Relaxed structures from a DFT study of Ca in place of Ga at the 180° domain wall on (10-10) in wurtzite GaN

They can include metastable forms and reference structures, such as a clean host or a free molecule. Learned potentials proposed many of the starting structures, and made any amorphous part.

The defect with the wall at one place (CaGa107N108, charge -1), relaxed in r2SCAN+rVV10:
216
Lattice="10.3488 0 0 0 9.5308 0 0.0003 1.5883 24.8542" pbc="T T T"
N 2.853 2.295 0.974
Ga 4.833 2.295 0.979
N 8.026 2.295 0.98
Ga 10.005 2.294 0.987
N 2.854 5.472 0.98
Ga 4.834 5.472 0.984
N 8.023 5.472 0.989
Ga 10.002 5.472 1.005
N 2.853 8.649 0.975
Ga 4.833 8.649 0.979
N 8.026 8.648 0.98
Ga 10.005 8.65 0.988
Ga 2.225 0.707 1.847
Ga 7.398 0.707 1.849
Ga 2.225 3.882 1.849
Ga 2.225 7.061 1.849
N 0.285 0.707 1.875
N 5.458 0.707 1.869
N 0.285 3.879 1.879
N 5.457 3.881 1.872
Ga 7.396 3.881 1.853
N 0.285 7.064 1.879
N 5.457 7.062 1.872
Ga 7.396 7.062 1.854
N 2.861 0.707 3.694
Ga 4.807 0.707 3.703
N 8.035 0.707 3.697
Ga 9.981 0.707 3.706
N 2.861 3.882 3.696
Ga 4.807 3.882 3.705
N 8.035 3.882 3.699
Ga 9.981 3.88 3.709
N 2.861 7.061 3.696
Ga 4.807 7.061 3.705
N 8.035 7.061 3.7
Ga 9.981 7.062 3.709
N 0.274 2.293 4.614
Ga 2.22 2.294 4.6
N 5.448 2.294 4.612
Ga 7.394 2.294 4.602
N 0.274 5.471 4.609
Ga 2.22 5.471 4.598
N 5.448 5.471 4.61
Ga 7.394 5.471 4.601
Ga 2.22 8.65 4.598
N 5.448 8.65 4.611
Ga 7.394 8.65 4.601
N 0.274 8.651 4.611
N 2.872 2.294 6.436
N 8.045 2.294 6.439
N 2.873 5.47 6.433
N 8.045 5.471 6.437
N 8.045 8.65 6.438
N 2.873 8.651 6.434
Ga 4.811 2.294 6.456
Ga 9.986 2.294 6.456
Ga 4.812 5.47 6.454
Ga 9.986 5.47 6.451
Ga 4.812 8.65 6.454
Ga 9.986 8.651 6.452
N 0.267 0.706 7.326
Ga 2.245 0.706 7.323
N 5.439 0.706 7.331
Ga 7.418 0.706 7.326
N 0.267 3.883 7.325
Ga 2.245 3.883 7.322
N 5.439 3.883 7.33
Ga 7.419 3.883 7.325
N 0.27 7.06 7.312
Ga 2.249 7.06 7.316
N 5.438 7.06 7.326
Ga 7.418 7.06 7.321
Ga 0.332 0.705 9.27
N 2.313 0.706 9.26
Ga 5.508 0.706 9.277
N 7.486 0.706 9.262
Ga 0.332 3.884 9.269
N 2.313 3.883 9.259
Ga 5.508 3.883 9.277
N 7.486 3.883 9.262
Ga 0.334 7.06 9.251
N 2.315 7.06 9.252
Ga 5.508 7.06 9.272
N 7.484 7.06 9.255
Ga 2.937 2.295 10.146
Ga 8.113 2.294 10.147
N 10.052 2.295 10.139
Ga 2.94 5.473 10.141
Ga 8.113 5.474 10.141
N 10.052 5.48 10.129
Ga 2.94 8.646 10.141
Ga 8.113 8.646 10.141
N 10.052 8.639 10.129
N 4.879 2.295 10.155
N 4.88 5.473 10.151
N 4.88 8.646 10.151
Ga 0.347 2.294 11.986
N 2.296 2.294 11.979
Ga 5.53 2.294 12
N 7.476 2.294 11.983
Ga 0.358 5.488 11.967
N 2.304 5.477 11.974
Ga 5.529 5.473 11.995
N 7.472 5.476 11.974
Ga 0.358 8.631 11.967
N 2.304 8.642 11.974
Ga 5.529 8.646 11.995
N 7.472 8.643 11.974
N 10.061 3.912 12.833
N 10.061 10.207 12.833
Ga 2.931 3.885 12.899
N 4.88 3.886 12.891
Ga 8.116 3.889 12.897
Ga 2.936 7.06 12.907
N 4.886 7.059 12.903
Ga 8.109 7.06 12.902
N 10.06 7.059 12.893
Ga 2.931 10.235 12.899
N 4.88 10.233 12.891
Ga 8.116 10.23 12.897
Ga 0.338 3.888 14.68
N 2.298 3.882 14.727
Ga 5.522 3.896 14.733
N 7.454 3.909 14.716
Ga 0.345 7.059 14.744
N 2.294 7.06 14.734
Ga 5.523 7.06 14.747
N 7.473 7.06 14.732
Ga 0.337 10.231 14.68
N 2.298 10.238 14.727
Ga 5.521 10.224 14.733
N 7.454 10.21 14.716
N 9.959 2.294 15.357
N 4.93 2.294 15.633
Ga 8.084 2.294 15.603
Ga 2.974 2.294 15.655
Ga 2.923 5.468 15.66
N 4.873 5.474 15.656
Ga 8.112 5.471 15.659
N 10.064 5.464 15.653
N 4.872 8.645 15.656
Ga 8.112 8.649 15.659
Ga 2.922 8.652 15.66
N 10.064 8.654 15.653
Ca 0.289 2.295 17.471
N 2.525 2.294 17.492
Ga 5.531 2.295 17.495
N 7.513 2.295 17.489
Ga 0.341 5.485 17.518
N 2.301 5.468 17.497
Ga 5.522 5.483 17.493
N 7.455 5.49 17.481
Ga 0.341 8.634 17.518
Ga 5.522 8.637 17.493
N 7.455 8.63 17.481
N 2.301 8.651 17.496
Ga 2.978 3.882 18.413
N 4.933 3.9 18.429
Ga 8.089 3.92 18.438
Ga 2.928 7.06 18.412
N 4.876 7.06 18.422
Ga 8.125 7.06 18.406
N 10.066 7.06 18.421
Ga 2.978 10.238 18.413
N 4.933 10.22 18.429
Ga 8.089 10.2 18.438
N 9.967 4.093 18.56
N 9.967 10.026 18.559
Ga 0.339 3.92 20.286
N 2.302 3.889 20.255
Ga 5.523 3.887 20.268
N 7.457 3.885 20.286
Ga 0.336 7.06 20.26
N 2.292 7.06 20.255
Ga 5.527 7.06 20.25
N 7.478 7.06 20.252
Ga 0.339 10.2 20.285
N 2.302 10.232 20.255
Ga 5.524 10.234 20.267
N 7.458 10.236 20.286
Ga 2.932 2.295 21.153
N 4.878 2.295 21.178
Ga 8.123 2.295 21.162
N 10.069 2.295 21.185
Ga 2.939 5.475 21.16
N 4.885 5.479 21.181
Ga 8.126 5.474 21.167
N 10.066 5.498 21.235
Ga 2.939 8.646 21.16
N 4.885 8.641 21.181
Ga 8.127 8.646 21.167
N 10.066 8.623 21.235
Ga 0.352 2.295 23.017
N 2.293 2.295 23.005
Ga 5.529 2.295 23.009
N 7.469 2.295 23.011
Ga 0.357 5.482 23.045
N 2.298 5.474 23.011
Ga 5.529 5.474 23.014
N 7.468 5.476 23.013
Ga 0.357 8.639 23.045
N 2.298 8.646 23.011
Ga 5.529 8.646 23.014
N 7.468 8.645 23.013
Ga 2.925 3.882 23.88
N 4.903 3.883 23.898
Ga 8.099 3.884 23.884
N 10.078 3.882 23.911
Ga 2.929 7.06 23.886
N 4.905 7.06 23.905
Ga 8.101 7.06 23.894
N 10.08 7.06 23.939
Ga 2.925 10.238 23.88
N 4.903 10.237 23.898
Ga 8.099 10.236 23.885
N 10.079 10.238 23.911

The defect with the wall at one place (CaGa107N108, charge -1), relaxed in r2SCAN+rVV10:
216
Lattice="10.3488 0 0 0 9.5308 0 0.0003 1.5883 24.8542" pbc="T T T"
N 2.859 2.294 0.96
Ga 4.835 2.294 0.976
N 8.029 2.294 0.956
Ga 10.009 2.294 0.955
N 2.858 5.471 0.966
Ga 4.835 5.471 0.981
N 8.03 5.471 0.964
Ga 10.011 5.47 0.974
N 2.858 8.648 0.966
Ga 4.835 8.648 0.981
N 8.031 8.648 0.963
Ga 10.011 8.649 0.973
N 0.291 0.715 1.832
Ga 2.231 0.708 1.845
Ga 7.403 0.708 1.844
N 0.291 3.873 1.833
Ga 2.231 3.88 1.845
Ga 7.403 3.88 1.844
N 0.292 7.06 1.843
N 5.464 0.707 1.855
N 5.464 3.881 1.855
Ga 2.231 7.059 1.851
N 5.465 7.06 1.859
Ga 7.406 7.06 1.85
N 2.872 0.71 3.678
Ga 4.815 0.708 3.699
N 8.04 0.712 3.678
Ga 9.985 0.723 3.671
N 2.872 3.878 3.678
Ga 4.815 3.88 3.699
N 8.04 3.876 3.678
Ga 9.985 3.865 3.671
N 2.868 7.059 3.688
Ga 4.814 7.059 3.704
N 8.048 7.059 3.683
Ga 9.996 7.06 3.69
N 0.283 5.442 4.537
N 0.283 8.678 4.537
N 0.284 2.294 4.597
Ga 2.235 2.294 4.607
N 5.458 2.294 4.607
Ga 7.408 2.294 4.611
Ga 2.228 5.464 4.602
N 5.464 5.468 4.595
Ga 7.413 5.469 4.603
Ga 7.413 8.65 4.603
Ga 2.228 8.655 4.601
N 5.464 8.651 4.595
N 2.871 2.294 6.436
N 8.051 2.294 6.438
Ga 10 2.294 6.448
N 2.89 5.445 6.42
Ga 4.822 5.458 6.437
N 8.046 5.472 6.431
Ga 10.007 5.466 6.385
N 8.046 8.647 6.431
N 2.89 8.674 6.42
Ga 4.822 8.661 6.437
Ga 10.006 8.653 6.385
Ga 4.821 2.294 6.451
N 0.384 7.06 7.064
Ga 2.26 7.06 7.308
N 5.414 7.059 7.337
N 0.28 0.699 7.357
Ga 2.232 0.705 7.363
N 5.472 0.709 7.36
Ga 7.422 0.702 7.364
N 0.28 3.889 7.357
Ga 2.232 3.883 7.363
N 5.472 3.879 7.36
Ga 7.422 3.886 7.364
Ga 7.37 7.059 7.358
N 2.89 0.724 9.185
Ga 4.822 0.717 9.197
N 8.043 0.702 9.2
Ga 10.004 0.718 9.222
N 2.89 3.864 9.185
Ga 4.822 3.871 9.197
N 8.043 3.886 9.2
Ga 10.004 3.869 9.222
N 2.832 7.059 9.193
Ga 4.814 7.059 9.199
N 7.816 7.059 9.196
Ca 10.053 7.059 9.177
N 0.279 2.294 10.124
Ga 2.22 2.294 10.111
N 5.469 2.294 10.126
Ga 7.418 2.294 10.116
Ga 2.256 5.434 10.142
N 5.411 5.454 10.133
Ga 7.367 5.472 10.117
Ga 7.366 8.647 10.117
Ga 2.256 8.684 10.142
N 5.411 8.665 10.133
N 0.378 5.261 10.263
N 0.378 8.857 10.264
N 2.867 2.294 11.956
Ga 4.819 2.294 11.954
N 8.053 2.294 11.959
Ga 10.009 2.294 11.964
Ga 10.006 5.434 11.989
N 2.887 5.469 11.99
Ga 4.821 5.468 11.972
N 8.043 5.465 11.959
N 2.887 8.649 11.99
Ga 4.821 8.651 11.972
N 8.043 8.653 11.959
Ga 10.006 8.684 11.989
N 0.279 3.857 12.94
Ga 2.218 3.88 12.871
N 5.46 3.875 12.886
Ga 7.406 3.879 12.864
N 0.276 7.059 12.89
Ga 2.221 7.059 12.866
N 5.467 7.059 12.883
Ga 7.412 7.059 12.858
Ga 2.218 10.239 12.871
N 5.46 10.243 12.885
Ga 7.406 10.239 12.864
N 0.279 10.262 12.94
N 2.877 3.878 14.718
Ga 4.815 3.88 14.718
N 8.046 3.88 14.715
Ga 9.988 3.872 14.75
N 2.875 7.059 14.715
Ga 4.816 7.059 14.714
N 8.052 7.059 14.709
Ga 9.993 7.059 14.722
N 2.877 10.24 14.718
Ga 4.815 10.239 14.718
N 8.047 10.238 14.715
Ga 9.988 10.246 14.749
N 0.265 2.294 15.643
Ga 2.243 2.294 15.598
N 5.44 2.294 15.609
Ga 7.415 2.294 15.591
N 0.266 5.472 15.616
Ga 2.246 5.469 15.589
N 5.441 5.471 15.602
Ga 7.42 5.472 15.584
N 0.266 8.646 15.615
Ga 2.246 8.649 15.589
N 5.441 8.648 15.602
Ga 7.42 8.647 15.584
N 2.321 2.294 17.547
Ga 5.51 2.294 17.543
N 7.49 2.294 17.538
Ga 0.339 5.472 17.546
N 2.318 5.47 17.539
Ga 5.511 5.471 17.538
N 7.491 5.471 17.534
Ga 0.339 8.646 17.546
N 2.318 8.648 17.538
Ga 5.511 8.647 17.537
N 7.491 8.647 17.533
Ga 0.342 2.294 17.564
Ga 2.947 3.884 18.412
N 4.887 3.884 18.43
Ga 8.119 3.883 18.408
N 10.059 3.886 18.438
Ga 2.946 7.059 18.408
N 4.886 7.059 18.428
Ga 8.119 7.059 18.405
N 10.059 7.059 18.433
Ga 2.947 10.234 18.412
N 4.887 10.234 18.43
Ga 8.119 10.235 18.407
N 10.059 10.232 18.438
Ga 0.362 3.884 20.268
N 2.309 3.883 20.259
Ga 5.537 3.883 20.264
N 7.483 3.883 20.255
Ga 0.362 7.06 20.264
N 2.309 7.06 20.255
Ga 5.537 7.06 20.262
N 7.482 7.06 20.253
Ga 0.362 10.233 20.267
N 2.309 10.235 20.258
Ga 5.537 10.235 20.264
N 7.482 10.235 20.254
Ga 2.949 2.293 21.159
N 4.895 2.293 21.169
Ga 8.124 2.293 21.156
N 10.07 2.293 21.168
Ga 2.95 5.472 21.16
N 4.895 5.472 21.169
Ga 8.123 5.472 21.157
N 10.069 5.473 21.169
Ga 2.95 8.647 21.161
N 4.896 8.647 21.17
Ga 8.123 8.647 21.158
N 10.069 8.646 21.172
Ga 0.358 2.292 23.009
N 2.298 2.293 22.996
Ga 5.531 2.293 23.012
N 7.471 2.292 22.992
Ga 0.358 5.473 23.01
N 2.298 5.472 22.996
Ga 5.531 5.472 23.013
N 7.47 5.473 22.992
Ga 0.358 8.647 23.014
N 2.298 8.647 22.997
Ga 5.532 8.647 23.015
N 7.472 8.647 22.995
Ga 2.925 3.882 23.879
N 4.905 3.882 23.885
Ga 8.094 3.882 23.874
N 10.073 3.882 23.87
Ga 2.925 7.059 23.884
N 4.904 7.059 23.889
Ga 8.098 7.059 23.881
N 10.076 7.059 23.884
Ga 2.925 10.236 23.884
N 4.904 10.236 23.889
Ga 8.098 10.236 23.88
N 10.077 10.236 23.883

The defect with the wall at one place (CaGa107N108, charge -1), relaxed in r2SCAN+rVV10:
216
Lattice="10.3488 0 0 0 9.5308 0 0.0003 1.5883 24.8542" pbc="T T T"
N 2.855 2.294 0.965
Ga 4.834 2.294 0.975
N 8.028 2.294 0.966
Ga 10.008 2.293 0.972
N 2.855 5.473 0.965
Ga 4.834 5.473 0.975
N 8.028 5.473 0.967
Ga 10.008 5.474 0.973
N 2.855 8.649 0.967
Ga 4.834 8.649 0.977
N 8.028 8.649 0.968
Ga 10.008 8.648 0.977
Ga 2.227 0.707 1.845
Ga 7.401 0.706 1.847
N 0.289 3.884 1.842
Ga 2.228 3.884 1.84
Ga 7.4 3.883 1.842
Ga 2.227 7.06 1.846
Ga 7.401 7.061 1.848
N 0.288 0.707 1.854
N 5.462 0.707 1.857
N 5.461 3.883 1.853
N 0.288 7.06 1.855
N 5.461 7.06 1.858
N 2.866 0.707 3.684
Ga 4.813 0.706 3.7
N 8.041 0.707 3.686
Ga 9.988 0.706 3.696
N 2.868 3.883 3.678
Ga 4.812 3.883 3.694
N 8.039 3.883 3.679
Ga 9.985 3.883 3.678
N 2.866 7.06 3.684
Ga 4.813 7.061 3.7
N 8.041 7.06 3.687
Ga 9.988 7.061 3.696
N 0.281 2.304 4.577
Ga 2.226 2.298 4.592
N 5.454 2.297 4.596
Ga 7.4 2.296 4.594
N 0.281 5.463 4.577
Ga 2.226 5.469 4.593
N 5.455 5.47 4.596
Ga 7.4 5.47 4.595
N 0.277 8.649 4.59
Ga 2.222 8.649 4.595
N 5.458 8.649 4.596
Ga 7.405 8.649 4.603
N 2.882 2.305 6.422
Ga 4.818 2.301 6.446
N 8.05 2.298 6.425
Ga 9.992 2.307 6.423
N 2.882 5.462 6.422
Ga 4.818 5.466 6.446
N 8.05 5.468 6.425
Ga 9.992 5.46 6.423
N 2.883 8.649 6.42
Ga 4.818 8.649 6.445
N 8.053 8.649 6.438
Ga 9.997 8.649 6.453
N 0.298 0.731 7.253
Ga 2.264 0.711 7.309
N 5.438 0.71 7.311
Ga 7.42 0.712 7.323
N 0.266 3.883 7.318
Ga 2.244 3.883 7.324
N 5.447 3.883 7.326
Ga 7.426 3.883 7.328
N 0.298 7.035 7.253
Ga 2.264 7.056 7.309
N 5.438 7.057 7.311
Ga 7.42 7.055 7.323
Ga 0.311 0.717 9.198
N 2.308 0.704 9.247
Ga 0.311 7.05 9.198
N 2.308 7.063 9.247
Ga 5.493 0.721 9.265
N 7.449 0.736 9.254
Ga 0.322 3.883 9.276
N 2.299 3.883 9.26
Ga 5.502 3.883 9.278
N 7.483 3.883 9.262
Ga 5.493 7.046 9.265
N 7.449 7.031 9.254
N 9.936 8.649 9.822
Ga 2.917 2.291 10.148
Ga 2.917 5.476 10.148
Ga 2.967 8.649 10.143
N 4.913 8.649 10.135
Ga 8.073 8.649 10.089
N 4.858 2.3 10.157
Ga 8.108 2.295 10.153
N 10.052 2.287 10.153
N 4.858 5.466 10.157
Ga 8.108 5.472 10.153
N 10.052 5.48 10.153
Ca 0.278 8.649 11.945
Ga 0.342 2.307 12.022
N 2.297 2.291 11.993
Ga 5.52 2.306 11.997
N 7.45 2.313 11.982
Ga 0.342 5.46 12.022
N 2.297 5.475 11.993
Ga 5.52 5.461 11.997
N 7.45 5.453 11.982
N 2.514 8.649 11.987
Ga 5.531 8.649 11.998
N 7.51 8.649 11.986
Ga 2.92 3.883 12.908
N 4.869 3.883 12.919
Ga 8.117 3.883 12.906
N 10.059 3.883 12.915
N 4.925 7.045 12.925
Ga 8.084 7.025 12.935
Ga 2.967 7.064 12.909
Ga 2.967 10.234 12.909
N 4.925 10.253 12.925
Ga 8.084 10.273 12.935
N 9.965 0.909 13.051
N 9.965 6.858 13.052
Ga 5.521 3.883 14.746
Ga 0.331 3.883 14.755
N 2.286 3.883 14.752
N 7.471 3.883 14.751
Ga 0.335 7.027 14.778
N 2.296 7.055 14.753
Ga 5.518 7.057 14.762
N 7.451 7.059 14.782
N 2.296 10.242 14.753
Ga 5.518 10.24 14.762
N 7.451 10.238 14.782
Ga 0.335 10.271 14.778
Ga 2.927 2.298 15.665
N 4.876 2.302 15.677
Ga 8.114 2.297 15.671
N 10.057 2.319 15.728
N 10.057 5.447 15.728
Ga 2.927 5.469 15.665
N 4.876 5.465 15.677
Ga 8.114 5.47 15.671
Ga 2.921 8.649 15.659
N 4.87 8.649 15.675
Ga 8.112 8.649 15.666
N 10.061 8.649 15.682
Ga 0.349 2.305 17.53
N 2.299 2.297 17.514
Ga 5.522 2.297 17.501
N 7.469 2.298 17.514
Ga 0.349 5.462 17.531
N 2.299 5.47 17.514
Ga 5.521 5.47 17.501
N 7.469 5.468 17.514
Ga 0.345 8.649 17.505
N 2.295 8.649 17.509
Ga 5.522 8.649 17.497
N 7.471 8.649 17.512
Ga 2.94 3.883 18.421
N 4.886 3.883 18.428
Ga 8.111 3.883 18.423
Ga 2.937 7.061 18.414
N 4.886 7.061 18.422
Ga 8.111 7.059 18.416
N 10.059 7.061 18.434
Ga 2.937 10.236 18.413
N 4.886 10.237 18.422
Ga 8.111 10.238 18.416
N 10.059 10.236 18.434
N 10.058 3.883 18.46
Ga 0.351 3.883 20.274
N 2.301 3.883 20.262
Ga 5.525 3.883 20.256
N 7.473 3.883 20.264
Ga 0.35 7.062 20.259
N 2.3 7.061 20.257
Ga 5.524 7.06 20.251
N 7.474 7.06 20.258
Ga 0.35 10.236 20.258
N 2.3 10.237 20.256
Ga 5.524 10.237 20.25
N 7.474 10.238 20.258
Ga 2.944 2.293 21.16
N 4.889 2.293 21.171
Ga 8.118 2.294 21.162
N 10.063 2.291 21.18
Ga 2.944 5.473 21.16
N 4.889 5.473 21.171
Ga 8.118 5.473 21.162
N 10.063 5.475 21.181
Ga 2.944 8.649 21.158
N 4.889 8.649 21.169
Ga 8.118 8.649 21.159
N 10.063 8.649 21.176
Ga 0.353 2.292 23.015
N 2.293 2.294 22.999
Ga 5.527 2.294 23.01
N 7.466 2.294 23
Ga 0.352 5.473 23.015
N 2.293 5.472 22.999
Ga 5.527 5.472 23.009
N 7.466 5.472 23
Ga 0.352 8.649 23.012
N 2.293 8.649 22.997
Ga 5.527 8.649 23.008
N 7.466 8.649 22.998
Ga 2.922 3.883 23.879
N 4.9 3.883 23.887
Ga 8.095 3.883 23.88
N 10.073 3.882 23.888
Ga 2.922 7.061 23.879
N 4.9 7.061 23.888
Ga 8.094 7.061 23.88
N 10.073 7.062 23.889
Ga 2.922 10.237 23.881
N 4.9 10.237 23.889
Ga 8.095 10.237 23.882
N 10.074 10.236 23.892

The defect with the wall at one place (CaGa107N108, charge -1), relaxed in r2SCAN+rVV10:
216
Lattice="10.3488 0 0 0 9.5308 0 0.0003 1.5883 24.8542" pbc="T T T"
N 2.853 2.293 0.964
Ga 4.831 2.294 0.976
N 8.025 2.294 0.966
Ga 10.005 2.292 0.97
N 2.853 5.473 0.964
Ga 4.831 5.473 0.976
N 8.025 5.473 0.966
Ga 10.005 5.475 0.97
N 2.853 8.648 0.966
Ga 4.831 8.649 0.978
N 8.026 8.648 0.968
Ga 10.005 8.648 0.976
Ga 2.225 0.706 1.846
Ga 7.399 0.706 1.847
N 0.287 3.883 1.837
Ga 2.226 3.883 1.841
Ga 7.397 3.883 1.842
Ga 2.226 7.06 1.846
Ga 7.399 7.06 1.848
N 0.286 0.707 1.851
N 5.459 0.706 1.859
N 5.458 3.883 1.856
N 0.286 7.06 1.852
N 5.459 7.06 1.86
N 2.864 0.707 3.683
Ga 4.809 0.706 3.7
N 8.038 0.707 3.685
Ga 9.985 0.708 3.69
N 2.865 3.883 3.676
Ga 4.808 3.883 3.697
N 8.035 3.883 3.678
Ga 9.981 3.883 3.669
N 2.864 7.06 3.683
Ga 4.809 7.061 3.7
N 8.038 7.06 3.686
Ga 9.984 7.059 3.691
N 0.279 2.306 4.569
Ga 2.228 2.298 4.597
N 5.451 2.296 4.6
Ga 7.399 2.297 4.6
N 0.279 5.46 4.57
Ga 2.228 5.469 4.597
N 5.451 5.471 4.6
Ga 7.399 5.47 4.6
N 0.279 8.649 4.581
Ga 2.228 8.649 4.601
N 5.454 8.649 4.602
Ga 7.404 8.649 4.606
N 2.871 2.301 6.424
Ga 4.817 2.295 6.446
N 8.037 2.301 6.428
Ga 9.987 2.315 6.406
N 2.871 5.466 6.424
Ga 4.817 5.471 6.446
N 8.037 5.466 6.428
Ga 9.987 5.451 6.406
N 2.868 8.649 6.43
Ga 4.816 8.649 6.447
N 8.047 8.649 6.434
Ga 10.002 8.649 6.429
N 0.284 0.741 7.268
Ga 2.225 0.711 7.342
N 5.459 0.706 7.35
Ga 7.403 0.708 7.347
N 0.277 3.883 7.343
Ga 2.225 3.883 7.347
N 0.284 7.026 7.268
Ga 2.225 7.055 7.342
N 5.459 7.06 7.35
Ga 7.403 7.059 7.347
N 5.453 3.883 7.355
Ga 7.399 3.883 7.354
Ga 10.007 0.723 9.117
Ga 10.007 7.043 9.116
N 2.896 0.721 9.161
Ga 4.824 0.705 9.205
N 8.057 0.715 9.176
N 2.87 3.883 9.18
Ga 4.809 3.883 9.203
N 8.052 3.883 9.185
Ga 9.997 3.883 9.204
N 2.896 7.046 9.161
Ga 4.824 7.061 9.205
N 8.057 7.051 9.176
N 0.35 8.649 9.758
Ga 2.251 8.649 10.044
N 0.27 2.286 10.074
Ga 2.248 2.288 10.072
N 5.441 2.297 10.079
Ga 7.422 2.295 10.081
N 0.27 5.48 10.074
Ga 2.248 5.479 10.072
N 5.441 5.469 10.079
Ga 7.422 5.471 10.081
N 5.476 8.649 10.083
Ga 7.448 8.649 10.076
N 2.453 8.649 11.943
Ga 0.332 2.31 12.044
N 2.318 2.295 12.011
Ga 5.493 2.302 12.028
N 7.454 2.314 12.017
Ga 0.332 5.456 12.044
N 2.318 5.471 12.011
Ga 5.493 5.464 12.028
N 7.454 5.453 12.017
Ca 0.109 8.649 11.954
Ga 5.512 8.649 12.031
N 7.552 8.649 12.033
Ga 2.924 3.883 12.902
N 4.862 3.883 12.925
Ga 8.124 3.883 12.9
N 10.056 3.883 12.916
Ga 2.937 7.08 12.875
N 4.897 7.054 12.928
Ga 2.937 10.217 12.875
N 4.897 10.243 12.928
Ga 8.084 7.006 12.953
Ga 8.084 10.291 12.953
N 9.959 0.933 13.076
N 9.959 6.833 13.076
N 2.283 3.883 14.749
N 2.298 7.058 14.743
N 2.298 10.239 14.743
Ga 0.33 3.883 14.761
Ga 5.526 3.883 14.754
N 7.474 3.883 14.753
Ga 0.343 7.025 14.79
Ga 5.507 7.058 14.768
N 7.441 7.057 14.792
Ga 5.507 10.239 14.768
N 7.441 10.24 14.792
Ga 0.343 10.272 14.79
Ga 2.923 2.296 15.657
N 4.873 2.303 15.677
Ga 8.113 2.298 15.676
N 10.056 2.321 15.735
N 10.056 5.446 15.735
Ga 2.923 5.47 15.657
N 4.873 5.464 15.677
Ga 8.113 5.469 15.676
Ga 2.917 8.649 15.655
N 4.865 8.649 15.678
Ga 8.106 8.649 15.67
N 10.056 8.649 15.683
Ga 0.348 2.306 17.535
N 2.298 2.296 17.51
Ga 5.519 2.297 17.503
N 7.465 2.299 17.518
Ga 0.348 5.46 17.535
N 2.298 5.47 17.51
Ga 5.519 5.47 17.503
N 7.465 5.468 17.518
Ga 0.342 8.649 17.507
N 2.291 8.649 17.506
Ga 5.519 8.648 17.5
N 7.468 8.649 17.516
Ga 2.938 3.883 18.417
N 4.884 3.883 18.429
Ga 8.109 3.883 18.427
Ga 2.934 7.061 18.412
N 4.883 7.06 18.423
Ga 8.109 7.059 18.418
N 10.057 7.061 18.436
Ga 2.934 10.236 18.412
N 4.883 10.237 18.423
Ga 8.109 10.238 18.418
N 10.057 10.236 18.436
N 10.056 3.883 18.464
Ga 0.349 3.883 20.277
N 2.3 3.883 20.26
Ga 5.522 3.883 20.256
N 7.47 3.883 20.266
Ga 0.347 7.062 20.26
N 2.298 7.06 20.256
Ga 5.522 7.06 20.252
N 7.471 7.06 20.26
Ga 0.347 10.235 20.259
N 2.298 10.237 20.255
Ga 5.522 10.237 20.252
N 7.471 10.238 20.259
Ga 2.942 2.293 21.159
N 4.887 2.293 21.172
Ga 8.116 2.293 21.163
N 10.061 2.29 21.181
Ga 2.942 5.473 21.16
N 4.886 5.473 21.172
Ga 8.116 5.473 21.163
N 10.061 5.476 21.182
Ga 2.942 8.649 21.157
N 4.887 8.649 21.17
Ga 8.115 8.649 21.16
N 10.06 8.649 21.177
Ga 0.351 2.292 23.015
N 2.291 2.294 22.998
Ga 5.524 2.294 23.01
N 7.464 2.293 23.001
Ga 0.351 5.473 23.015
N 2.291 5.472 22.999
Ga 5.524 5.472 23.01
N 7.464 5.472 23.001
Ga 0.35 8.649 23.012
N 2.291 8.649 22.997
Ga 5.524 8.649 23.009
N 7.464 8.649 22.998
Ga 2.92 3.883 23.879
N 4.899 3.883 23.889
Ga 8.092 3.883 23.88
N 10.071 3.882 23.886
Ga 2.92 7.061 23.879
N 4.899 7.061 23.889
Ga 8.092 7.061 23.88
N 10.07 7.062 23.888
Ga 2.92 10.236 23.881
N 4.898 10.236 23.89
Ga 8.092 10.236 23.882
N 10.071 10.236 23.891
